Relaxed structures: amorphous Si83B17 oxynitride with 52% N

A learned potential made each cell by melting and quenching, and DFT then relaxed it at 0 K.

A cell of the glass, with its volume free (B7N31O28Si32), relaxed in r2SCAN+rVV10:
98
Lattice="10.5707 0 0 0 10.5707 0 0 0 10.5707" pbc="T T T"
Si 7.301 8.811 0.007
N 5.685 8.193 0.091
O 9.858 0.222 0.236
B 3.003 3.284 0.342
N 1.711 2.673 0.477
Si 0.583 3.935 0.923
N 5.797 4.109 0.879
Si 4.566 5.293 0.991
N 2.895 8.361 1.085
O 3.314 4.295 1.223
Si 4.621 8.113 1.429
N 8.058 9.36 1.433
Si 6.151 2.576 1.536
Si 4.247 0.233 1.594
O 9.859 3.243 1.611
Si 9.744 10.01 1.636
O 1.082 5.156 1.786
B 2.078 9.279 1.896
N 0.598 8.986 1.972
O 4.927 1.64 2.102
N 4.797 6.515 2.155
O 5.179 9.505 2.165
N 7.438 2.48 2.547
N 2.857 10.387 2.56
Si 9.137 2.298 2.706
N 9.722 0.712 2.829
Si 7.589 8.991 3.048
O 6.834 7.611 3.204
Si 1.039 5.42 3.353
Si 5.908 6.319 3.418
O 10.351 6.444 3.405
Si 0.036 8.043 3.358
N 9.169 8.811 3.666
O 2.39 6.187 3.799
N 6.743 4.845 3.878
Si 7.295 3.234 4.097
N 7.403 10.392 4.104
O 0.874 4.052 4.191
Si 9.136 10.43 4.211
Si 3.394 10.13 4.253
N 9.007 2.861 4.372
O 3.614 8.501 4.486
N 1.068 8.325 4.671
O 4.833 0.076 4.833
Si 2.495 7.388 4.886
O 5.465 6.389 5.012
N 6.157 2.302 5.092
N 2.17 0.275 5.219
Si 6.349 0.528 5.208
B 6.438 5.391 5.2
Si 10.378 3.47 5.272
B 4.839 2.548 5.515
O 10.065 10.448 5.524
Si 0.956 9.713 5.618
N 3.607 2.601 5.906
O 9.736 4.749 6.056
Si 2.308 1.611 6.315
O 2.651 6.72 6.322
N 0.63 2.348 6.354
N 6.97 4.992 6.411
O 7.051 0.178 6.657
Si 8.506 4.594 7.134
O 1.389 9.144 7.058
O 4.23 5.275 7.333
B 2.969 5.789 7.268
O 8.255 8.485 7.445
Si 10.065 1.952 7.648
O 8.84 3.044 7.634
Si 5.812 5.283 7.697
Si 8.013 10.068 7.799
N 2.78 0.723 7.873
N 9.492 0.334 8.058
O 2.002 5.329 8.117
O 8.711 5.874 8.123
N 6.112 6.921 8.246
Si 2.405 9.62 8.225
O 5.326 1.3 8.375
Si 7.83 7.205 8.384
N 6.396 4.104 8.663
N 3.402 8.299 8.874
N 0.509 1.845 9.015
Si 3.813 1.375 9.071
B 1.265 5.491 9.262
Si 4.89 7.447 9.327
N 7.148 10.048 9.341
Si 0.064 0.204 9.412
N 1.316 9.585 9.577
Si 5.95 0.573 9.687
B 1.014 2.897 9.744
N 3.888 2.934 9.805
Si 5.591 3.435 9.848
N 0.569 4.333 9.796
O 1.269 6.723 9.928
O 8.227 7.666 9.899
Si 2.106 8.102 10.111
O 4.277 6.104 10.151
N 4.371 0.291 10.42
O 6.481 1.966 10.533

A cell of the glass, with its volume free (B7N31O30Si33), relaxed in r2SCAN+rVV10:
101
Lattice="10.7172 0 0 0 10.7172 0 0 0 10.7172" pbc="T T T"
O 3.296 2.883 0.119
O 1.819 5.235 0.069
O 4.406 5.302 0.076
N 6.076 2.206 0.331
O 10.127 4.345 0.516
O 2.301 10.071 0.46
Si 3.127 4.453 0.58
B 10.448 8.893 0.913
Si 6.707 3.713 1.012
O 9.941 7.59 0.982
O 6.366 7.659 0.964
N 8.141 0.75 1.134
Si 9.896 0.827 1.155
O 4.495 9.335 1.504
Si 2.97 9.712 1.859
N 10.389 9.959 1.901
Si 9.769 3.759 1.979
N 8.074 3.816 2.079
O 3.02 4.246 2.183
Si 5.719 8.556 2.181
N 10.235 2.122 2.251
N 5.721 4.025 2.537
Si 7.242 0.448 2.591
O 2.232 8.474 2.623
O 3.099 0.408 2.699
O 6.892 9.55 2.685
O 5.728 1.091 2.829
O 10.335 4.643 3.208
Si 4.219 4.12 3.257
Si 7.174 4.516 3.343
O 7.064 6.168 3.276
O 5.113 7.696 3.358
B 10.593 9.745 3.355
Si 4.336 0.934 3.619
N 8.176 0.939 3.896
Si 9.807 1.634 3.851
Si 1.604 7.7 3.999
N 0.092 8.477 4.072
N 10.713 0.199 4.202
O 3.955 2.588 4.174
N 3.854 5.404 4.328
N 1.332 6.075 4.382
Si 4.429 6.985 4.618
Si 0.273 4.521 4.729
B 2.433 5.247 4.679
O 1.811 1.459 4.903
Si 7.269 6.366 4.875
N 4.368 10.591 4.922
B 1.157 0.289 5.021
N 10.086 2.876 5.018
O 8.712 6.955 5.05
N 7.504 4.613 5.096
N 3.073 7.935 5.065
N 1.898 4.026 5.206
O 8.556 9.315 5.18
Si 7.937 0.041 5.371
Si 9.714 8.211 5.411
Si 2.699 2.6 5.522
N 5.797 6.816 5.749
Si 3.242 9.491 5.702
O 1.72 10.03 5.8
B 5.178 10.341 6.127
O 10.142 5.134 6.202
N 6.511 10.671 6.352
N 8.695 0.954 6.519
Si 8.512 4.537 6.472
Si 9.738 2.211 6.562
O 4.786 4.424 6.782
N 10.342 7.878 6.924
N 3.345 2.217 7.027
O 4.305 9.582 6.965
O 6.322 2.468 7.063
Si 5.489 5.811 7.088
O 0.297 1.843 7.433
O 8.871 3.303 7.412
Si 7.257 1.139 7.473
Si 9.949 6.404 7.481
Si 4.861 2.877 7.62
N 8.245 5.781 7.643
B 3.201 1.263 8.229
N 5.734 6.142 8.701
N 4.502 1.365 8.822
N 1.994 0.739 8.872
N 7.769 1.111 9.006
Si 0.681 1.885 9.008
O 4.96 3.738 9.12
O 0.788 3.497 9.197
Si 7.423 5.971 9.17
N 10.516 6.15 9.16
N 8.18 7.527 9.68
B 5.405 5.052 9.791
Si 9.957 7.572 10.005
Si 4.665 2.364 10.127
Si 0.433 4.808 10.07
Si 1.203 10.448 10.063
N 0.12 9.056 10.185
N 0.05 1.023 10.39
N 6.825 4.861 10.395
O 6.583 9.944 10.426
Si 7.15 0.889 10.455
Si 7.076 8.462 10.51

A cell of the glass, with its volume free (B6N32O29Si34), relaxed in r2SCAN+rVV10:
101
Lattice="10.558 0 0 0 10.558 0 0 0 10.558" pbc="T T T"
Si 2.899 4.073 0.069
O 2.889 5.688 0.299
N 0.819 0.524 0.422
Si 0.522 2.256 0.411
O 7.198 6.702 0.445
O 5.125 8.81 0.379
Si 1.885 6.955 0.537
O 2.568 8.359 1.01
Si 6.098 5.653 1.131
B 6.651 3.069 1.159
O 3.267 3.363 1.484
Si 3.968 9.134 1.465
Si 6.086 0.494 1.742
N 7.099 4.338 1.674
O 0.848 6.477 1.677
N 4.348 0.25 1.953
O 6.397 2.069 2.027
Si 0.729 0.56 2.2
N 0.862 2.288 2.157
N 5.027 6.045 2.28
O 8.932 8.144 2.33
O 9.646 4.702 2.569
N 7.077 10.177 2.71
Si 2.289 3.117 2.777
Si 0.436 5.522 2.926
O 4.202 8.553 2.918
O 2.019 10.498 2.915
Si 8.525 9.613 3.014
Si 8.067 4.602 3.055
N 10.063 10.432 3.22
Si 3.455 0.573 3.375
Si 4.692 7.114 3.406
N 1.809 4.617 3.497
Si 8.991 7.268 3.694
N 3.267 2.223 3.921
N 7.715 6.137 3.859
O 8.047 3.296 4.027
N 10.435 6.537 4.166
N 3.386 6.842 4.599
N 5.752 7.545 4.734
Si 0.005 9.763 4.749
Si 2.694 5.342 4.764
N 8.989 8.711 4.8
O 3.594 10.378 4.824
B 6.9 6.753 4.971
N 1.282 8.612 5.028
O 5.74 2.683 5.107
Si 4.148 2.732 5.358
Si 7.326 2.824 5.383
Si 0.542 7.177 5.587
N 3.726 4.366 5.695
Si 2.385 9.738 5.726
Si 4.359 7.644 5.806
N 0.921 0.302 5.872
O 7.818 1.359 5.894
O 1.386 5.707 5.938
N 7.505 6.706 6.338
O 7.787 3.967 6.463
Si 8.545 8.131 6.512
O 3.939 1.937 6.818
N 3.448 8.837 6.786
O 4.823 6.621 6.944
N 1.566 3.051 6.996
N 10.171 7.51 7
Si 0.758 1.502 7.102
Si 4.245 5.143 7.179
Si 8.125 0.523 7.256
Si 1.338 4.672 7.324
Si 7.202 5.257 7.285
N 8.143 9.489 7.313
O 9.726 1.484 7.634
N 5.666 4.455 7.804
Si 2.912 2.358 8.042
N 2.724 5.407 8.023
O 10.511 4.807 8.149
N 1.763 1.15 8.445
Si 3.891 8.875 8.471
N 7.736 1.389 8.697
O 7.874 5.527 8.711
Si 0 7.89 8.671
O 5.398 9.458 8.695
B 2.589 6.591 8.833
O 0.401 9.47 8.785
B 9.028 1.92 8.893
O 3.7 7.371 9.03
N 3.747 3.208 9.312
Si 5.428 3.806 9.38
N 1.299 7.035 9.436
O 9.191 7.693 9.529
O 2.966 9.782 9.468
Si 1.478 10.427 9.522
Si 10.338 4.244 9.688
B 6.802 1.441 9.821
N 9.684 2.637 9.932
Si 8.4 6.364 9.999
B 5.71 9.685 10.032
N 6.482 2.791 10.255
N 1.261 3.685 10.352
O 5.266 5.039 10.405
N 6.349 0.29 10.547
O 9.54 5.336 10.544

A cell of the glass, with its volume free (B7N31O28Si32), relaxed in r2SCAN+rVV10:
98
Lattice="10.3804 0 0 0 10.3804 0 0 0 10.3804" pbc="T T T"
Si 4.991 0.293 0.051
O 4.45 6.064 0.226
O 6.736 7.51 0.219
Si 2.802 6.052 0.29
Si 0.265 0.59 0.417
Si 6.074 6.026 0.381
N 0.727 9.34 0.431
Si 2.423 8.967 0.677
N 6.336 9.898 0.694
Si 2.873 2.037 0.915
B 6.961 8.619 0.97
N 4.467 1.415 1.233
O 9.373 1.07 1.285
O 1.539 1.195 1.305
N 8.174 3.516 1.289
O 3.02 3.431 1.724
O 6.875 5.594 1.747
B 7.017 4.242 1.829
O 2.41 5.668 1.831
B 7.11 10.34 1.822
B 2.073 4.364 2.011
N 7.851 9.121 2.118
Si 8.571 2.086 2.239
O 5.911 3.576 2.229
Si 5.508 2.016 2.44
O 0.844 3.914 2.392
N 2.443 8.941 2.412
N 7.051 1.241 2.459
O 0.658 7.283 2.821
B 1.02 8.618 2.797
N 5.047 7.726 3.014
Si 3.831 8.713 3.349
O 0.054 9.49 3.257
Si 8.812 9.163 3.515
O 4.783 5.362 3.585
N 9.481 2.354 3.746
O 9.482 5.205 3.732
B 5.449 6.566 3.721
Si 0.031 3.84 3.79
N 4.655 2.235 3.888
Si 10.147 6.66 4.011
O 8.752 7.572 4.111
Si 4.915 3.925 4.373
O 6.531 6.517 4.688
N 3.904 9.743 4.718
O 6.489 3.904 4.827
N 8.398 10.244 4.812
Si 4.022 1.088 5.018
N 1.053 4.165 5.101
Si 9.185 1.387 5.246
O 2.578 1.783 5.334
N 0.445 6.83 5.538
O 4.197 7.214 5.609
N 3.804 4.235 5.655
Si 7.745 6.723 5.663
O 6.236 8.926 5.836
Si 2.329 3.278 5.888
O 8.362 2.58 6.043
Si 4.636 8.747 5.995
O 5.089 1.052 6.244
Si 7.252 3.722 6.211
Si 7.665 9.552 6.271
Si 3.935 5.812 6.423
Si 1.098 5.342 6.453
N 8.058 5.239 6.611
N 8.43 7.986 6.639
N 9.994 0.925 6.728
Si 10.112 7.586 6.931
O 2.468 6.098 7.025
N 6.238 3.126 7.448
N 1.658 3.681 7.386
O 5.223 5.704 7.443
N 7.467 0.401 7.478
O 4.27 8.931 7.541
Si 5.988 1.381 7.574
N 2.329 0.362 7.664
B 9.015 5.165 7.721
N 10.291 5.943 7.673
Si 0.746 0.108 7.792
N 0.382 8.683 8.047
Si 8.881 1.211 8.164
Si 5.496 4.36 8.372
Si 3.63 10.167 8.432
N 5.004 0.855 8.826
O 4.037 3.949 8.848
Si 2.447 3.656 8.861
N 9.157 4.493 9.007
N 10.215 0.801 9.157
O 8.001 2.208 9.203
Si 0.158 5.454 9.372
N 6.541 4.706 9.697
Si 0.641 8.092 9.665
O 2.465 2.311 9.753
N 1.73 4.939 9.784
Si 7.968 3.673 9.928
O 10.045 6.836 10.085
N 2.216 7.524 10.158
N 3.585 9.765 10.157
